Relaxed crystal structures

BaLaAuS3 (Cmcm), relaxed in r2SCAN+rVV10:
{"group": "Cmcm", "cell": {"a": 4.209, "b": 13.681, "c": 10.689}, "sites": [["Ba", "4c", 0, 0.2529, 0.25], ["La", "4a", 0, 0, 0], ["Au", "4c", 0, 0.5338, 0.25], ["S", "4c", 0, 0.9212, 0.25], ["S", "8f", 0, 0.3594, 0.5609]]}

NaBaBS3 (C2/m), relaxed in r2SCAN+rVV10:
{"group": "C2/m", "cell": {"a": 11.515, "b": 6.706, "c": 7.215, "beta": 103.65}, "sites": [["Na", "2a", 0, 0, 0], ["Na", "2c", 0, 0, 0.5], ["Ba", "4i", 0.3367, 0, 0.2708], ["B", "4i", 0.3314, 0, 0.7479], ["S", "4i", 0.1936, 0, 0.83], ["S", "8j", 0.1006, 0.2681, 0.2992]]}

NaBaBS3 (P21/c), relaxed in r2SCAN+rVV10:
{"group": "P2_1/c", "cell": {"a": 6.659, "b": 11.469, "c": 7.247, "beta": 102.03}, "sites": [["Na", "4e", 0.2612, 0.2412, 0.0482], ["Ba", "4e", 0.2422, 0.5811, 0.2108], ["B", "4e", 0.2501, 0.9163, 0.2387], ["S", "4e", 0.2722, 0.0665, 0.317], ["S", "4e", 0.4514, 0.8473, 0.1422], ["S", "4e", 0.0281, 0.8339, 0.2721]]}

BaLaAgS3 (Pnma), relaxed in r2SCAN+rVV10:
{"group": "Pnma", "cell": {"a": 10.786, "b": 4.236, "c": 13.648}, "sites": [["Ag", "4c", 0.2384, 0.25, 0.2222], ["Ba", "4c", 0.2721, 0.25, 0.4977], ["La", "4c", 0.0112, 0.25, 0.7403], ["S", "4c", 0.046, 0.25, 0.1174], ["S", "4c", 0.2571, 0.25, 0.8296], ["S", "4c", 0.4202, 0.25, 0.1065]]}

BaCdS2 (Pnma), relaxed in r2SCAN+rVV10:
{"group": "Pnma", "cell": {"a": 7.246, "b": 4.187, "c": 13.89}, "sites": [["Ba", "4c", 0.1309, 0.25, 0.1418], ["Cd", "4c", 0.3832, 0.25, 0.891], ["S", "4c", 0.1093, 0.25, 0.7447], ["S", "4c", 0.234, 0.25, 0.4758]]}

Ba2Ag2HfSe5 (C2/m), relaxed in r2SCAN+rVV10:
{"group": "C2/m", "cell": {"a": 13.485, "b": 4.13, "c": 10.862, "beta": 119.39}, "sites": [["Ag", "4i", 0.3403, 0, 0.5732], ["Ba", "4i", 0.1527, 0, 0.7423], ["Hf", "2a", 0, 0, 0], ["Se", "2d", 0, 0.5, 0.5], ["Se", "4i", 0.1587, 0, 0.2717], ["Se", "4i", 0.392, 0, 0.0483]]}
